Relaxed structures: BeFe on amorphous SiO2

The learned potential PET-MAD made the oxide and the electrode by melting and quenching. DFT then relaxed the atoms toward forces of 0.1 eV/Å.

A periodic stack of oxide and electrode (Be61Fe60O68Si34), relaxed in r2SCAN:
223
Lattice="10.5 0 0 0 10.5 0 0 0 25.8662" pbc="T T T"
O 4.128 2.263 0.045
O 3.951 8.052 0.055
O 5.285 10.466 0.132
O 1.888 6.211 0.17
Si 2.341 7.78 0.169
O 8.469 3.793 0.287
O 6.605 8.227 0.358
O 8.973 9.53 0.479
Si 2.929 3.055 0.75
Si 5.159 8.941 0.668
O 6.633 1.989 1.108
Si 7.972 8.494 1.197
O 1.791 8.715 1.382
Si 7.992 2.789 1.502
O 8.814 7.119 1.542
O 2.012 2.073 1.631
O 3.616 4.169 1.706
O 9.125 1.706 1.964
O 4.936 8.948 2.278
O 7.507 8.976 2.675
O 7.575 3.676 2.796
Si 1.606 9.405 2.866
O 0.078 10.042 2.882
Si 8.996 6.783 3.102
Si 2.045 1.768 3.224
O 2.525 0.201 3.284
Si 9.814 0.957 3.26
Si 3.698 4.265 3.322
Si 6.055 9.186 3.424
O 9.992 5.534 3.583
O 2.947 5.64 3.705
O 0.535 1.892 3.807
O 5.232 4.373 3.813
O 6.139 0.197 3.91
O 3.008 2.892 3.905
O 7.594 6.548 3.899
O 2.104 8.211 3.859
Si 6.663 3.703 4.137
O 9.817 7.813 4.126
O 8.673 0.802 4.412
Si 2.621 6.899 4.664
O 5.743 8.373 4.746
O 6.459 2.332 4.901
Si 10.365 6.472 4.909
Si 7.137 0.899 4.96
O 7.488 4.438 5.313
Si 7.642 6.001 5.432
O 1.308 6.426 5.537
O 3.803 7.134 5.691
O 9.21 6.169 6.083
Si 5.17 7.876 6.238
O 6.433 6.6 6.295
O 7.038 0.379 6.507
Be 6.851 9.546 7.266
Be 9.541 6.008 7.761
Be 6.507 6.725 7.909
Be 6.937 1.093 8.094
Fe 5.293 8.581 8.328
Be 2.642 0.442 8.429
Be 1.273 7.179 8.368
Be 0.81 9.356 8.417
Be 8.939 9.955 8.38
Be 7.99 4.306 8.456
Fe 3.924 6.609 8.636
Be 2.985 8.615 8.598
Be 2.359 2.815 8.673
Be 0.298 3.456 8.659
Be 4.112 4.171 8.733
Be 4.592 2.012 8.769
Be 8.947 2.118 8.761
Fe 9.633 7.876 8.985
Be 5.991 4.964 9.112
Fe 2.167 5.063 9.051
Fe 7.408 8.533 9.09
Fe 0.818 1.236 9.185
Fe 8.042 6.259 9.316
Fe 6.891 2.8 9.399
Fe 4.401 10.152 9.409
Fe 0.187 5.628 9.597
Be 5.837 6.967 9.976
Fe 7.961 0.512 10.098
Fe 10.146 10.226 10.055
Fe 9.257 4.04 10.199
Be 2.356 7.032 10.228
Be 2.061 9.836 10.257
Fe 5.713 1.164 10.399
Fe 3.136 1.488 10.39
Be 3.096 3.652 10.527
Fe 4.116 5.565 10.534
Be 9.776 1.914 10.631
Fe 0.335 7.883 10.643
Fe 1.117 3.176 10.693
Fe 5.143 3.368 10.677
Fe 4.116 8.252 10.748
Fe 7.133 4.866 10.88
Fe 6.433 9.294 10.855
Be 8.724 9.05 11.106
Be 7.471 7.398 11.167
Be 7.901 2.453 11.304
Be 2.004 5.242 11.304
Be 9.248 6.219 11.278
Be 0.985 0.981 11.387
Be 4.683 10.205 11.67
Be 0.089 4.836 11.875
Be 2.238 8.356 11.859
Fe 0.341 9.401 12.209
Fe 6.783 0.645 12.29
Be 8.617 4.267 12.278
Fe 5.657 5.499 12.339
Fe 2.737 10.485 12.325
Fe 9.216 0.527 12.362
Fe 4.453 1.769 12.442
Fe 5.645 7.586 12.386
Fe 2.261 2.371 12.54
Be 6.217 3.143 12.536
Be 3.249 6.501 12.472
Fe 10.15 2.751 12.584
Fe 3.815 4.165 12.633
Be 7.674 6.275 12.831
Be 9.359 7.793 12.827
Fe 0.932 6.883 12.878
Fe 7.446 8.989 12.96
Be 3.86 8.646 13.181
Be 7.958 2.131 13.43
Fe 1.556 4.505 13.407
Be 0.944 0.52 13.474
Fe 9.515 5.717 13.658
Be 5.277 10.411 13.715
Fe 7.498 4.162 14.049
Fe 1.838 9.031 13.995
Be 4.535 6.733 14.138
Fe 5.184 4.296 14.32
Fe 9.566 9.641 14.312
Be 3.572 2.739 14.439
Fe 9.765 1.447 14.535
Fe 1.286 2.372 14.5
Be 6.488 6.027 14.51
Fe 7.483 0.182 14.626
Fe 3.247 0.474 14.553
Fe 5.899 2.09 14.6
Be 8.306 7.331 14.647
Be 10.027 3.787 14.674
Be 3.251 5.033 14.745
Fe 6.145 8.249 14.653
Fe 2.391 6.974 14.909
Fe 0.06 7.785 14.933
Be 0.576 5.67 15.021
Fe 3.969 8.711 15.39
Fe 8.229 2.568 15.585
Fe 1.024 0.25 15.722
Fe 5.589 10.292 15.82
Fe 8.545 5.156 15.862
Fe 1.648 4.048 15.981
Fe 4.927 6.206 16.133
Fe 7.929 8.815 16.135
Be 6.468 4.112 16.224
Be 1.769 8.733 16.199
Be 8.973 0.426 16.325
Be 4.523 1.557 16.328
Fe 2.413 1.969 16.331
Fe 4.079 3.708 16.333
Be 10.49 2.428 16.508
Fe 7.119 6.63 16.487
Be 6.77 1.468 16.588
Be 10.129 9.169 16.607
Be 9.386 7.046 16.696
Be 3.236 10.3 16.685
Be 1.131 6.678 16.76
Be 5.603 8.283 16.835
Fe 10.308 4.77 16.902
Be 2.958 5.491 16.876
Be 3.36 7.514 16.971
Be 8.551 3.481 17.366
Be 4.948 5.078 17.898
O 4.863 4.952 19.601
O 3.425 10.08 19.63
O 3.482 2.412 19.751
O 8.028 0.758 19.884
O 5.148 7.75 19.868
O 10.096 9.45 20.146
O 6.006 2.658 20.244
Si 4.651 9.249 20.337
Si 3.062 0.991 20.423
Si 4.584 3.431 20.367
O 5.745 10.45 20.371
O 1.464 0.946 20.621
Si 5.095 6.308 20.642
Si 6.678 1.247 20.651
Si 8.752 10.131 20.806
Si 0.516 10.302 21.228
O 7.664 9.137 21.511
O 6.379 5.852 21.566
O 3.786 6.3 21.601
O 9.676 0.43 21.941
O 3.84 0.987 21.889
O 4.079 3.81 21.867
O 4.152 8.948 21.859
O 7.182 1.461 22.182
O 1.315 9.395 22.292
Si 3.74 5.15 22.758
Si 4.246 10.222 22.857
Si 7.048 9.023 23.028
Si 6.436 6.031 23.233
O 6.357 7.625 23.354
O 5.811 10.084 23.353
O 2.333 5.224 23.542
O 8.514 3.274 23.552
Si 7.584 1.956 23.662
O 5.03 5.37 23.75
O 8.399 9.102 23.911
Si 1.583 9.594 23.875
O 3.085 10.25 24.005
O 7.705 5.551 24.133
O 6.167 2.121 24.436
O 10.327 5.009 24.649
O 1.673 8.184 24.617
O 0.304 10.339 24.557
O 8.449 1.018 24.66
Si 8.79 4.425 24.666
Si 1.45 5.08 24.925
Si 9.218 10.128 24.853
O 1.927 3.669 25.524
Si 5.566 1.562 25.84

A periodic stack of oxide and electrode (Be61Fe60O68Si34), relaxed in r2SCAN:
223
Lattice="10.5 0 0 0 10.5 0 0 0 26.9589" pbc="T T T"
O 4.102 10.457 0.145
O 1.785 5.806 0.272
O 3.228 3.594 0.562
O 5.8 8.5 0.889
Si 7.228 7.765 1.006
O 0.116 7.583 1.327
O 8.374 8.83 1.389
Si 4.793 9.669 1.351
Si 1.03 6.288 1.631
O 2.135 1.402 1.792
Si 3.021 2.778 1.971
O 10.482 10.198 2.021
Si 9.801 8.732 2.143
O 3.556 8.895 2.054
O 5.636 0.244 2.205
O 0.137 5.027 2.16
O 7.134 6.61 2.171
Si 0.832 0.919 2.67
O 4.419 2.455 2.677
O 2.073 6.789 2.776
O 10.494 2.327 2.86
O 2.201 3.725 2.996
O 4.643 6.62 2.97
Si 3.393 7.656 3.081
Si 0.594 3.822 3.166
Si 5.311 1.3 3.385
Si 6.151 6.976 3.413
O 9.591 8.216 3.676
O 6.365 8.598 3.743
O 6.63 2.056 3.941
O 1.334 0.281 4.074
O 4.49 0.455 4.512
O 3.404 8.358 4.53
O 0.261 4.291 4.66
O 8.122 4.237 4.888
O 6.421 6.623 5.007
Si 7.469 2.722 5.166
Si 9.55 8.044 5.293
Si 4.005 9.642 5.347
Si 6.564 8.261 5.359
O 8.789 1.804 5.452
Si 9.517 4.775 5.569
Si 1.188 10.398 5.645
O 9.641 6.429 5.692
O 8.079 8.55 5.881
O 0.209 9.065 5.853
O 5.355 9.053 6.112
O 2.696 10.089 6.213
O 0.634 1.234 6.368
O 6.535 2.774 6.456
Si 9.713 1.963 6.812
O 9.71 3.828 6.959
Be 6.725 3.207 7.834
Be 7.233 5.598 8.072
Fe 7.397 7.752 8.64
Be 9.229 4.086 8.728
Be 9.368 1.316 8.802
Be 4.878 4.414 8.793
Be 10.089 6.967 8.775
Be 3.741 7.238 8.998
Be 0.605 9.05 9.087
Be 1.709 5.057 9.269
Be 5.797 6.212 9.478
Fe 6.912 4.174 9.618
Fe 5.415 8.537 9.583
Be 3.075 9.22 9.589
Be 0.808 0.826 9.801
Fe 8.34 6.03 9.83
Fe 1.643 7.252 9.802
Be 3.156 0.94 9.937
Be 5.883 2.198 9.908
Be 7.339 9.809 9.85
Be 8.198 2.373 10.203
Fe 3.598 5.54 10.159
Fe 5.098 0.007 10.316
Fe 10.417 2.757 10.318
Fe 9.386 8.402 10.271
Be 2.725 3.428 10.432
Fe 10.464 5.553 10.418
Fe 9.273 0.115 10.551
Fe 7.089 7.623 10.762
Fe 5.027 4.23 10.939
Fe 1.384 9.65 10.979
Be 5.115 6.914 11.329
Fe 8.799 4.342 11.416
Fe 3.123 7.787 11.421
Fe 7.011 0.789 11.489
Fe 4.312 2.082 11.476
Be 1.985 5.486 11.533
Be 2.065 1.624 11.571
Be 6.823 2.964 11.681
Be 0.744 7.466 11.685
Fe 3.396 10.186 11.743
Be 0.12 1.039 11.847
Fe 6.831 5.439 11.851
Fe 5.609 9.052 11.942
Be 7.968 9.16 11.933
Fe 0.798 3.536 12.018
Fe 9.033 6.951 11.986
Fe 8.901 2.204 12.367
Be 10.173 9.129 12.434
Fe 4.003 5.662 12.73
Be 5.23 0.733 12.815
Fe 3.004 3.5 12.764
Fe 0.15 5.524 12.768
Be 6.88 7.418 12.986
Be 1.347 0.014 13.079
Fe 5.417 3.922 13.081
Fe 8.819 0.173 13.175
Fe 2.036 8.544 13.2
Be 4.594 7.625 13.295
Be 3.228 1.163 13.361
Fe 7.667 4.014 13.492
Be 6.777 10.095 13.492
Fe 1.114 2.061 13.648
Fe 2.118 6.202 13.739
Be 4.254 9.628 13.687
Fe 9.884 3.776 13.828
Fe 6.904 1.822 13.872
Be 8.697 5.988 13.866
Fe 0.089 7.467 13.953
Be 8.479 8.556 14.116
Be 4.628 2.444 14.198
Fe 5.947 5.776 14.236
Be 9.733 1.46 14.503
Be 1.62 4.095 14.497
Fe 6.001 8.59 14.743
Fe 3.823 4.461 14.832
Fe 10.393 9.655 14.845
Fe 2.535 10.247 14.911
Be 0.054 5.49 15.024
Be 4.03 6.65 15.06
Fe 4.995 0.653 15.161
Be 8.385 2.727 15.226
Be 6.275 3.559 15.224
Be 7.415 6.949 15.182
Fe 7.957 0.015 15.374
Fe 2.757 2.168 15.362
Fe 2.165 7.986 15.413
Be 0.895 0.967 15.526
Fe 8.332 4.852 15.701
Fe 9.479 7.302 15.834
Be 2.037 5.811 15.89
Fe 4.153 8.886 15.873
Fe 0.113 3.159 15.953
Be 5.729 7.135 16.343
Be 5.314 5.122 16.36
Fe 7.01 1.771 16.512
Fe 4.647 2.828 16.517
Fe 9.486 1.086 16.611
Fe 7.558 8.421 16.709
Be 5.994 10.038 16.698
Fe 2.311 3.925 16.841
Be 1.256 9.907 16.876
Fe 3.481 0.429 16.961
Fe 0.909 7.528 16.981
Be 9.59 9.315 16.952
Fe 10.284 5.369 17.119
Be 1.495 1.722 17.233
Fe 3.72 6.611 17.238
Be 8.761 3.245 17.256
Fe 7.499 6.055 17.258
Be 6.445 3.729 17.514
Be 2.811 8.604 17.648
Be 7.787 10.479 17.656
Be 5.413 1.311 17.808
Be 5.095 8.402 17.852
Be 3.268 2.364 17.984
Be 4.115 4.479 17.952
Be 1.806 5.742 18.038
Be 9.188 7.247 17.958
Be 0.67 3.577 18.177
Fe 5.69 6.035 18.375
O 0.419 3.107 19.712
O 6.204 5.668 20.471
O 5.164 0.872 20.747
O 2.677 2.187 20.741
O 8.716 4.25 20.701
O 0.615 0.505 20.866
Si 1.084 2.037 20.864
Si 10.3 4.099 20.931
O 0.379 8.246 20.864
O 4.894 3.506 21.236
O 0.448 5.548 21.245
Si 7.727 5.457 21.167
Si 4.175 2.08 21.318
O 8.636 6.78 21.292
Si 10.237 6.961 21.627
Si 0.503 9.635 21.729
Si 5.5 4.872 21.816
O 0.375 2.994 22.006
Si 5.151 0.17 22.247
O 4.417 9.227 22.309
O 6.983 4.862 22.523
O 9.612 9.654 22.599
O 1.807 9.501 22.685
O 4.136 1.383 22.804
O 4.418 5.483 22.816
O 6.536 0.186 23.076
O 10.355 7.284 23.238
Si 3.175 8.966 23.354
O 3.073 7.413 23.789
Si 9.442 8.532 23.794
O 7.984 7.853 23.981
O 0.318 1.397 24.215
Si 4.122 6.255 24.226
Si 6.693 0.316 24.706
O 5.522 6.931 24.71
O 3.563 9.78 24.675
O 8.176 0.901 25.049
Si 6.834 7.784 25.13
O 9.886 9.415 25.1
Si 9.769 0.559 25.212
O 5.417 1.171 25.241
O 3.474 5.233 25.32
O 6.485 9.35 25.359
Si 1.169 2.012 25.519
Si 3.953 0.52 25.626
O 2.706 1.533 25.559
O 1.313 3.625 25.726
Si 2.468 4.564 26.442
O 0.058 1.236 26.512
O 7.468 7.148 26.482

A periodic stack of oxide and electrode (Be61Fe60O68Si34), relaxed in r2SCAN:
223
Lattice="10.5 0 0 0 10.5 0 0 0 26.6258" pbc="T T T"
O 0.176 2.415 0.16
Si 1.184 9.906 0.24
O 0.938 5.852 0.424
Si 10.41 7.117 0.448
O 0.744 8.455 0.742
O 3.334 4.886 1.162
O 5.782 8.609 1.221
Si 3.447 3.257 1.319
O 1.176 0.407 1.517
Si 0.713 1.96 1.624
O 9.312 7.084 1.633
O 2.032 2.813 2
O 4.645 2.64 2.225
O 6.374 0.517 2.283
Si 6.249 9.395 2.556
O 9.999 2.166 2.715
O 7.75 8.838 3.001
Si 5.704 1.766 3.089
Si 8.908 7.68 3.071
O 5.018 9.189 3.635
O 6.782 2.857 3.674
O 8.232 6.415 3.821
O 10.315 7.994 3.912
O 9.869 4.288 4.249
O 2.661 0.261 4.347
Si 9.924 2.667 4.252
O 5.101 1.07 4.427
Si 4.202 10.212 4.643
O 4.107 4.901 4.67
O 0.689 2.022 4.941
Si 8.916 5.436 4.874
O 1.745 6.142 4.932
Si 7.127 3.192 5.226
Si 0.681 7.379 5.177
O 8.6 2.253 5.321
Si 2.058 1.335 5.434
O 3.178 2.498 5.522
O 7.676 4.679 5.573
Si 3.196 5.878 5.654
Si 4.21 3.665 5.77
O 9.847 6.451 5.844
O 5.726 3.149 6.057
O 1.455 8.455 6.064
O 4.027 9.645 6.134
O 3.719 7.219 6.297
O 1.714 0.795 6.906
O 3.451 4.67 6.878
Be 9.007 2.047 6.965
Si 2.977 8.594 7.013
Be 9.341 6.69 7.338
Be 2.6 0.393 8.146
Be 0.633 1.346 8.146
Be 8.294 4.446 8.16
Be 3.464 4.806 8.51
Be 10.206 8.486 8.711
Fe 9.316 2.564 8.822
Be 1.365 3.404 8.806
Be 0.463 6.434 8.768
Be 7.617 0.949 8.868
Be 8.065 8.579 8.946
Be 2.967 7.008 9.025
Be 10.128 4.612 9.14
Be 6.554 6.465 9.187
Fe 8.845 6.584 9.19
Fe 2.761 9.055 9.249
Be 5.748 4.488 9.278
Fe 9.456 10.48 9.291
Be 4.733 2.132 9.476
Be 5.982 9.789 9.542
Be 7.141 2.854 9.553
Be 0.923 10.006 9.735
Fe 1.894 5.396 9.838
Fe 2.485 1.776 9.865
Be 4.644 8.155 9.957
Fe 4.023 0.029 10.137
Fe 7.815 4.793 10.171
Fe 4.458 5.828 10.234
Be 1.181 7.624 10.208
Be 0.31 1.482 10.316
Fe 3.257 3.713 10.607
Fe 6.266 1.159 10.69
Be 8.645 1.48 10.671
Fe 6.761 7.984 10.681
Fe 7.818 9.946 10.675
Fe 0.9 3.535 10.843
Be 9.354 3.539 10.868
Fe 9.691 8.24 10.91
Fe 10.323 5.708 11.059
Fe 5.512 3.542 11.165
Be 2.181 0.433 11.436
Be 8.306 6.672 11.42
Fe 2.875 7.158 11.405
Be 4.142 1.769 11.471
Fe 6.337 5.814 11.65
Be 1.222 9.098 11.719
Fe 7.536 2.842 11.812
Be 3.515 9.172 11.772
Fe 9.881 10.389 11.784
Be 4.847 7.364 11.893
Fe 5.654 9.815 11.936
Fe 1.978 5.124 12.087
Be 4.302 5.095 12.347
Be 0.925 7.174 12.298
Fe 10.023 2.058 12.376
Fe 1.979 2.385 12.408
Fe 8.447 4.742 12.493
Be 7.759 0.663 12.643
Fe 8.223 8.835 12.718
Be 9.632 6.58 12.986
Be 6.341 8.007 12.956
Fe 5.869 1.769 13.073
Be 4.025 3.081 13.077
Fe 0.077 4.279 13.056
Fe 3.772 0.487 13.156
Fe 6.309 4.145 13.337
Fe 1.218 0.356 13.422
Be 7.558 6.388 13.523
Fe 10.347 8.745 13.49
Be 2.119 8.599 13.553
Be 5.434 6.297 13.691
Fe 4.303 8.414 13.746
Fe 3.064 6.391 13.774
Fe 8.44 2.876 13.91
Be 2.241 4.215 14.094
Fe 9.507 0.605 14.19
Fe 5.957 10.04 14.184
Be 0.278 2.442 14.408
Fe 0.857 6.373 14.375
Fe 2.459 2.075 14.682
Fe 4.387 4.547 14.715
Be 8.401 9.364 14.831
Fe 9.031 4.929 14.858
Be 9.099 7.314 14.857
Fe 4.549 1.717 15.011
Fe 7.343 0.95 15.066
Fe 6.744 7.792 15.08
Be 2.958 10.2 15.079
Fe 6.465 2.992 15.393
Fe 6.678 5.48 15.369
Be 4.506 6.678 15.518
Fe 0.542 8.953 15.522
Fe 0.627 4.326 15.563
Fe 0.743 0.583 15.703
Fe 2.535 7.933 15.683
Be 2.512 5.687 15.802
Be 4.835 8.755 15.861
Fe 9.175 2.543 16.012
Be 9.043 0.217 16.439
Fe 0.083 6.491 16.445
Fe 5.154 0.368 16.522
Fe 3.168 3.626 16.541
Fe 7.019 9.516 16.532
Be 1.064 2.531 16.672
Fe 8.246 6.4 16.698
Be 3.006 1.347 16.758
Be 7.677 4.104 16.81
Fe 5.231 4.557 16.757
Be 9.205 8.425 16.766
Be 9.683 4.527 17.104
Be 3.325 9.667 17.109
Be 4.938 2.415 17.181
Fe 5.889 6.855 17.18
Be 7.209 1.481 17.336
Be 3.896 7.652 17.422
Fe 1.524 4.826 17.507
Be 1.878 7.006 17.528
Be 3.633 5.603 17.762
Be 5.463 9.061 17.902
Be 7.486 8.02 17.982
O 7.48 1.632 19.129
O 9.994 0.002 19.829
O 9.864 2.684 19.835
Si 9.017 1.306 19.888
O 0.02 7.78 20.167
O 0.552 5.078 20.434
O 5.564 0.308 20.499
Si 6.678 1.476 20.652
Si 10.238 9.239 20.853
Si 10.357 3.697 20.983
Si 0.557 6.567 21.119
O 8.156 1.159 21.292
O 3.699 9.107 21.598
O 8.841 9.061 21.632
O 2.025 7.039 21.657
O 6.039 2.528 21.752
Si 4.951 10.082 21.838
O 0.899 2.88 21.941
O 1.037 9.46 21.852
O 9.115 4.141 21.968
Si 2.332 8.524 22.259
O 10.089 6.485 22.444
O 6.248 9.319 22.436
O 4.456 0.774 22.839
Si 7.815 9.208 22.841
Si 5.352 2.095 23.186
Si 9.525 5.154 23.187
Si 0.773 2.952 23.554
O 7.897 7.88 23.717
O 8.241 10.438 23.791
O 4.527 3.3 23.885
O 2.567 8.413 23.874
O 0.282 4.453 23.953
O 10.167 1.947 24.142
O 2.135 2.517 24.276
O 8.345 5.456 24.256
O 6.352 1.629 24.368
Si 8.191 6.928 24.947
Si 7.418 0.614 25
Si 3.326 3.339 24.972
O 2.8 4.84 25.258
Si 3.238 8.475 25.348
O 4.838 8.595 25.272
Si 9.979 1.463 25.66
O 9.609 7.219 25.679
O 0.107 10.476 25.807
O 6.889 9.922 25.941
O 8.401 1.463 25.954
O 6.981 7.191 26
O 2.63 9.751 26.157
O 3.009 7.169 26.275
Si 6.115 8.552 26.26
O 3.662 2.678 26.429
Si 2.508 5.687 26.612

A periodic stack of oxide and electrode (Be61Fe60O68Si34), relaxed in r2SCAN:
223
Lattice="10.5 0 0 0 10.5 0 0 0 25.9453" pbc="T T T"
O 6.406 5.028 0.234
O 3.775 8.814 0.165
Si 7.725 4.094 0.259
Si 4.922 5.465 0.713
O 8.421 8.874 0.722
O 0.347 2.949 0.751
O 9.02 4.873 0.835
O 2.899 2.215 0.986
O 7.496 2.789 1.19
O 1.06 5.4 1.424
Si 10.368 4.3 1.53
O 4.937 6.871 1.524
O 4.329 4.323 1.672
Si 3.91 8.127 1.659
O 5.237 1.866 2.077
Si 3.929 2.817 2.073
O 2.466 7.553 2.113
O 10.322 7.574 2.13
Si 9.266 8.784 2.095
O 10.065 10.188 2.204
Si 1.148 6.687 2.427
Si 6.709 2.35 2.536
O 4.454 9.236 2.699
O 10.073 4.079 3.114
O 1.07 1.587 3.235
O 7.504 1.169 3.329
O 8.225 8.687 3.323
Si 0.26 0.233 3.543
O 3.294 2.87 3.55
O 6.529 3.612 3.564
O 1.114 6.042 3.925
O 7.841 6.166 4.178
O 1.209 9.592 4.158
Si 4.798 9.283 4.306
Si 2.036 2.275 4.36
Si 0.288 4.718 4.448
Si 7.474 7.716 4.355
O 5.946 8.161 4.515
O 9.685 0.543 4.713
Si 8.234 1.177 4.793
O 5.183 0.214 4.93
O 1.26 3.539 5.043
O 3.461 8.907 5.108
Si 6.798 3.46 5.161
O 8.256 2.721 5.277
O 2.453 1.055 5.354
Si 2.212 9.9 5.412
O 9.754 5.206 5.596
O 5.695 2.51 5.829
Si 8.275 5.876 5.855
O 8.125 7.678 5.901
O 7.407 0.38 5.963
O 6.925 4.832 6.014
Si 5.696 0.93 6.372
O 1.641 9.518 6.816
Be 7.717 7.911 7.393
Be 7.6 10.444 7.508
Fe 7.238 5.243 7.999
Be 1.86 9.307 8.25
Be 9.799 0.223 8.405
Be 0.026 7.981 8.503
Fe 5.629 0.653 8.636
Fe 7.348 2.949 8.598
Be 4.912 5.137 8.586
Be 9.137 4.524 8.713
Be 9.593 2.465 8.764
Be 5.144 2.84 8.837
Be 2.632 5.879 8.899
Be 8.687 6.761 8.869
Fe 6.406 9.068 8.998
Fe 8.63 9.074 9.004
Be 1.531 3.773 9.082
Fe 6.262 6.912 9.171
Be 1.216 1.099 9.275
Be 4.067 8.353 9.279
Be 7.991 0.779 9.44
Be 3.391 1.548 9.373
Be 0.391 5.905 9.507
Fe 3.569 4.005 9.817
Fe 0.438 9.626 9.811
Fe 1.863 7.667 9.902
Fe 6.09 4.338 10.205
Fe 4.227 6.388 10.344
Be 2.508 10.11 10.298
Fe 9.991 1.32 10.442
Be 6.349 1.679 10.376
Fe 10.358 3.857 10.425
Fe 8.19 3.063 10.484
Fe 8.331 5.462 10.549
Fe 4.671 10.366 10.527
Fe 9.88 7.658 10.591
Fe 7.705 7.864 10.807
Fe 1.802 2.497 10.899
Fe 2.017 5.063 10.934
Be 5.524 8.293 10.943
Be 6.928 9.986 10.937
Fe 4.411 2.359 11.073
Fe 9.18 9.762 11.158
Be 6.374 6.225 11.263
Be 3.51 8.599 11.307
Be 1.119 0.532 11.783
Be 4.572 4.539 11.799
Fe 0.277 6.178 11.836
Fe 8.021 1.231 11.911
Be 6.375 2.963 11.948
Be 2.416 7.068 11.907
Fe 0.999 8.844 11.886
Fe 9.953 2.386 12.325
Fe 5.634 0.59 12.381
Fe 9.171 4.513 12.359
Fe 4.649 6.722 12.464
Fe 3.332 1.049 12.6
Be 0.805 4.076 12.6
Be 8.324 6.465 12.618
Fe 2.902 3.375 12.712
Be 6.642 7.833 12.772
Be 9.804 0.126 13.013
Fe 9.476 8.264 12.963
Be 7.771 9.808 12.975
Fe 6.401 4.963 13.052
Be 4.732 9.02 13.08
Be 7.948 3.084 13.243
Be 2.203 5.535 13.166
Fe 2.521 9.456 13.25
Fe 4.933 2.788 13.541
Be 1.104 7.447 13.535
Fe 1.147 2.006 13.598
Be 6.753 1.315 13.966
Fe 4.192 5.043 14.045
Fe 10.273 5.713 14.085
Fe 3.329 7.308 14.137
Be 0.492 9.535 14.247
Be 8.82 1.436 14.274
Fe 4.663 0.512 14.545
Fe 8.038 5.011 14.498
Be 6.291 9.48 14.503
Be 3.104 2.203 14.611
Fe 9.911 3.399 14.553
Be 1.74 4.081 14.597
Fe 7.952 7.634 14.643
Fe 5.687 7.146 14.687
Fe 2.203 0.254 15.131
Be 10.271 7.757 15.12
Fe 8.816 9.694 15.082
Be 0.051 0.853 15.309
Be 7.55 2.851 15.261
Be 5.975 4.442 15.254
Fe 1.7 6.215 15.325
Be 1.951 8.517 15.3
Fe 4.157 8.948 15.488
Fe 7.378 0.594 15.898
Fe 5.418 2.182 15.904
Be 9.123 6.259 15.894
Fe 3.867 3.725 15.963
Fe 1.388 2.693 16.128
Fe 4.366 5.915 16.141
Be 6.942 8.748 16.343
Be 3.402 1.433 16.543
Fe 9.39 2.403 16.478
Fe 10.415 4.57 16.473
Fe 6.896 6.343 16.458
Fe 0.427 9.341 16.59
Be 5.395 10.448 16.605
Fe 8.051 4.395 16.703
Fe 2.168 4.86 16.805
Be 2.886 7.384 16.811
Fe 9.012 8.137 16.93
Be 2.642 9.662 16.95
Be 5.157 7.767 16.997
Be 9.299 0.182 17.093
Be 1.028 0.822 17.129
Be 0.432 6.982 17.078
Be 7.266 2.335 17.219
Be 5.646 4.256 17.358
Be 8.906 6.106 17.836
Be 0.113 9.071 18.609
O 5.193 4.045 18.937
O 2.801 2.279 19.902
O 7.686 3.175 20.013
Si 3.903 3.53 19.952
O 0.031 3.335 20.078
Si 6.312 4.016 20.225
O 2.646 4.588 20.198
O 0.098 9.182 20.297
O 9.295 1.098 20.544
Si 1.612 3.309 20.511
Si 9.12 2.721 20.671
O 6.628 5.514 20.722
O 8.817 6.97 20.802
O 5.084 3.35 21.115
Si 9.868 8.037 21.362
Si 10.002 10.453 21.391
Si 7.54 6.423 21.687
O 1.533 3.041 22.113
O 9.084 9.297 22.073
O 8.899 3.047 22.237
O 6.75 7.699 22.281
O 0.416 7.373 22.388
O 0.456 0.52 22.564
O 8.128 5.514 22.878
O 2.553 5.202 23.06
Si 1.484 4.031 23.378
Si 8.898 4.184 23.391
O 10.457 4.531 23.63
Si 6.391 8.564 23.604
O 5.036 9.518 23.595
O 3.435 7.544 23.718
Si 0.568 7.696 24.004
O 1.31 9.134 24.135
Si 0.632 0.093 24.16
O 7.547 9.463 24.21
Si 2.87 6.165 24.311
O 9.58 7.83 24.607
O 8.12 3.639 24.688
Si 4.374 8.449 24.662
O 2.048 3.473 24.768
O 1.388 6.603 24.849
O 5.797 7.598 24.791
O 9.716 10.477 24.919
O 1.498 1.069 25.061
Si 8.806 9.161 25.137
O 3.875 5.594 25.416
Si 1.674 2.421 25.928
